Relaxed structures: P-6m2 WC(10-10) on I23 Bi12GeO20(110)

9 cells of WC(10-10) on 1 of Bi12GeO20(110), with [1-210] along [1-1-1]; the film is strained by +0.5% and −2.8% in the plane and +0.8% along its normal. The learned potential PET-MAD placed the film on the substrate, for up to three pairs of terminations. DFT then relaxed up to 6 Å on each side of the interface, with the rest of the substrate held and the rest of the film rigid, and the same atoms of each slab alone.

The interface (36 Bi, 45 C, 3 Ge, 60 O and 45 W atoms), relaxed in r2SCAN+rVV10:
189
Lattice="8.7578 0 0 -2.9193 8.257 0 0 0 48" pbc="T T F"
Bi 3.986 3.894 6.928
O 4.579 6.088 7.231
O 2.211 4.739 7.532
O -1.004 3.807 7.624
O 2.108 8.01 7.765
Bi 2.961 0.207 8.123
Bi 6.62 5.677 8.067
O 3.488 2.208 8.278
O 5.245 4.147 8.712
Bi 2.96 6.446 8.754
O 0.713 0.889 8.886
Bi 0.623 3.514 8.87
Bi 6.081 2.1 9.23
O 0.503 5.673 9.397
O 3.364 0.032 10.225
O 6.378 6.574 10.153
Ge 0.044 0.052 10.254
O 7.042 0.07 10.289
O 7.624 3.202 10.322
O 5.091 2.379 11.099
Bi 0.081 6.318 11.319
Bi 2.974 1.863 11.405
Bi 4.885 4.929 11.64
O 0.633 0.744 11.764
O 2.174 6.314 11.926
O 0.747 4.045 12.152
Bi -0.931 2.827 12.449
Bi 3.039 8.068 12.665
O 6.607 4.652 12.807
O 3.513 0.578 12.98
O 3.687 3.736 13.033
O 4.696 6.641 13.072
Bi -2.164 7.536 13.809
Bi 1.988 4.601 13.886
O 1.776 2.512 14.623
O 8.131 0.593 14.662
O 2.293 7.633 14.714
O -0.735 3.651 14.888
Bi 3.675 1.426 15.03
Bi 5.895 4.193 15.245
O 6.432 6.185 15.569
O 2.293 0.031 15.742
O 3.51 4.964 15.976
Bi 0.119 2.151 16.063
Bi 3.675 7.552 16.279
Bi 0.119 6.295 16.39
O 6.432 1.494 16.569
O 3.51 2.458 17.423
O 1.147 4.128 17.423
Ge 2.919 4.128 17.423
O 6.348 4.128 17.423
O 1.776 7.361 17.423
O -0.735 6.563 18.277
Bi 5.895 2.211 18.456
Bi 5.895 5.982 18.567
Bi 1.988 0.829 18.782
O 3.51 4.964 18.87
O -0.735 2.172 19.104
O 3.687 8.126 19.277
Bi 1.988 6.955 19.6
Bi 0.119 3.94 19.815
O 3.687 0.524 19.958
O 6.432 4.706 20.131
O 1.776 2.512 20.222
O -2.151 7.864 20.184
Bi 7.827 0.472 21.037
Bi 3.675 3.408 20.96
O 2.293 4.722 21.812
O 4.696 6.641 21.774
O -0.627 3.505 21.865
O 2.184 7.78 22.038
Bi 6.594 5.554 22.181
Bi 2.976 0.064 22.396
O 3.567 2.047 22.695
O 5.239 4.156 22.937
O 0.505 0.827 23.089
Bi 3.02 6.254 23.207
Bi 0.763 3.43 23.445
Bi 5.939 2.172 23.523
O 0.517 5.592 23.736
O 0.455 8.252 24.526
Ge 0.041 0.051 24.6
O -1.098 3.152 24.627
O -2.272 6.649 24.587
O 4.083 8.213 24.683
O 5.195 2.319 25.453
Bi -0.044 6.437 25.603
O 0.595 0.941 25.99
Bi 3.132 1.726 26.02
O 2.222 6.368 25.985
Bi 5.145 4.909 26.082
O 0.941 3.954 26.439
Bi -0.772 2.824 26.732
Bi 3.175 8.115 26.788
O 6.895 4.662 27.093
O 3.957 0.274 27.257
O 3.764 3.617 27.293
O 4.236 6.285 27.608
Bi 2.325 5.022 27.783
C -0.276 1.614 30.291
C 2.636 1.627 30.296
C 5.582 1.615 30.288
C -0.264 4.362 30.27
C 2.658 4.356 30.288
C 5.564 4.373 30.316
C -0.276 7.124 30.314
C 2.635 7.107 30.276
C 5.569 7.124 30.338
W 1.186 0.237 30.936
W 4.109 0.239 30.915
W 7.019 0.243 30.934
W 1.181 2.986 30.934
W 4.112 2.99 30.922
W 7.028 2.989 30.937
W -1.724 5.74 30.921
W 4.104 5.749 30.933
W 1.177 5.754 30.951
C 1.185 1.613 32.649
C 4.108 1.614 32.635
C 7.028 1.613 32.646
C 1.187 4.365 32.648
C 4.106 4.368 32.646
C 7.029 4.366 32.644
C -1.732 7.118 32.648
C 1.186 7.123 32.644
C 4.103 7.119 32.648
W 2.647 0.239 33.482
W 5.566 0.238 33.483
W 8.486 0.239 33.484
W -0.273 2.991 33.486
W 2.648 2.991 33.482
W 5.567 2.989 33.482
W -0.273 5.742 33.483
W 2.649 5.743 33.484
W 5.566 5.741 33.483
C -0.273 1.614 35.168
C 2.646 1.614 35.168
C 5.566 1.614 35.168
C -0.273 4.366 35.168
C 2.647 4.366 35.168
C 5.566 4.366 35.168
C -0.273 7.118 35.168
C 2.647 7.118 35.168
C 5.566 7.118 35.168
W 1.188 0.239 36.014
W 4.107 0.239 36.014
W 7.027 0.239 36.014
W 1.188 2.991 36.014
W 4.107 2.991 36.014
W 7.027 2.991 36.014
W -1.731 5.743 36.014
W 1.188 5.743 36.014
W 4.107 5.743 36.014
C 1.189 1.611 37.704
C 4.108 1.611 37.704
C 7.028 1.611 37.704
C 1.189 4.363 37.704
C 4.108 4.363 37.704
C 7.028 4.363 37.704
C -1.73 7.116 37.704
C 1.189 7.116 37.704
C 4.108 7.116 37.704
W 2.649 0.238 38.561
W 5.568 0.238 38.561
W 8.487 0.238 38.561
W -0.271 2.99 38.561
W 2.649 2.99 38.561
W 5.568 2.99 38.561
W -0.271 5.742 38.561
W 2.649 5.742 38.561
W 5.568 5.742 38.561
C -0.271 1.612 40.272
C 2.648 1.612 40.272
C 5.567 1.612 40.272
C -0.271 4.364 40.272
C 2.648 4.364 40.272
C 5.567 4.364 40.272
C -0.271 7.116 40.272
C 2.648 7.116 40.272
C 5.567 7.116 40.272
W 1.189 0.237 41.016
W 4.108 0.237 41.016
W 7.027 0.237 41.016
W 1.189 2.99 41.016
W 4.108 2.99 41.016
W 7.027 2.99 41.016
W -1.73 5.742 41.016
W 1.189 5.742 41.016
W 4.108 5.742 41.016

The strained slab of P-6m2 WC(10-10) alone (45 C and 45 W atoms), relaxed in r2SCAN+rVV10:
90
Lattice="8.7578 0 0 -2.9193 8.257 0 0 0 24" pbc="T T F"
C -0.261 1.59 6.631
C 2.658 1.59 6.631
C 5.577 1.59 6.631
C -0.261 4.342 6.631
C 2.658 4.342 6.631
C 5.577 4.342 6.631
C -0.261 7.094 6.631
C 2.658 7.094 6.631
C 5.577 7.094 6.631
W 1.198 0.214 7.259
W 4.118 0.214 7.259
W 7.037 0.213 7.259
W 1.198 2.966 7.259
W 4.118 2.966 7.259
W 7.037 2.966 7.259
W -1.721 5.718 7.259
W 1.198 5.718 7.259
W 4.118 5.718 7.259
C 1.198 1.589 8.974
C 4.117 1.589 8.974
C 7.037 1.59 8.974
C 1.198 4.342 8.974
C 4.117 4.342 8.974
C 7.037 4.342 8.974
C -1.721 7.094 8.974
C 1.198 7.094 8.974
C 4.117 7.094 8.974
W 2.658 0.213 9.811
W 5.577 0.213 9.811
W 8.496 0.213 9.811
W -0.261 2.966 9.811
W 2.658 2.966 9.811
W 5.577 2.966 9.811
W -0.261 5.718 9.811
W 2.658 5.718 9.811
W 5.577 5.718 9.811
C -0.262 1.589 11.496
C 2.658 1.589 11.496
C 5.577 1.589 11.496
C -0.262 4.341 11.496
C 2.658 4.341 11.496
C 5.577 4.341 11.496
C -0.262 7.094 11.496
C 2.658 7.094 11.496
C 5.577 7.094 11.496
W 1.199 0.214 12.342
W 4.118 0.214 12.342
W 7.038 0.214 12.342
W 1.199 2.966 12.342
W 4.118 2.966 12.342
W 7.038 2.966 12.342
W -1.72 5.719 12.342
W 1.199 5.719 12.342
W 4.118 5.719 12.342
C 1.2 1.587 14.032
C 4.12 1.587 14.032
C 7.039 1.587 14.032
C 1.2 4.339 14.032
C 4.12 4.339 14.032
C 7.039 4.339 14.032
C -1.719 7.091 14.032
C 1.2 7.091 14.032
C 4.12 7.091 14.032
W 2.66 0.213 14.889
W 5.579 0.213 14.889
W 8.498 0.213 14.889
W -0.26 2.966 14.889
W 2.66 2.966 14.889
W 5.579 2.966 14.889
W -0.26 5.718 14.889
W 2.66 5.718 14.889
W 5.579 5.718 14.889
C -0.26 1.587 16.599
C 2.659 1.587 16.599
C 5.578 1.587 16.599
C -0.26 4.34 16.599
C 2.659 4.34 16.599
C 5.578 4.34 16.599
C -0.26 7.092 16.599
C 2.659 7.092 16.599
C 5.578 7.092 16.599
W 1.2 0.213 17.344
W 4.119 0.213 17.344
W 7.038 0.213 17.344
W 1.2 2.965 17.344
W 4.119 2.965 17.344
W 7.038 2.965 17.344
W -1.719 5.718 17.344
W 1.2 5.718 17.344
W 4.119 5.718 17.344
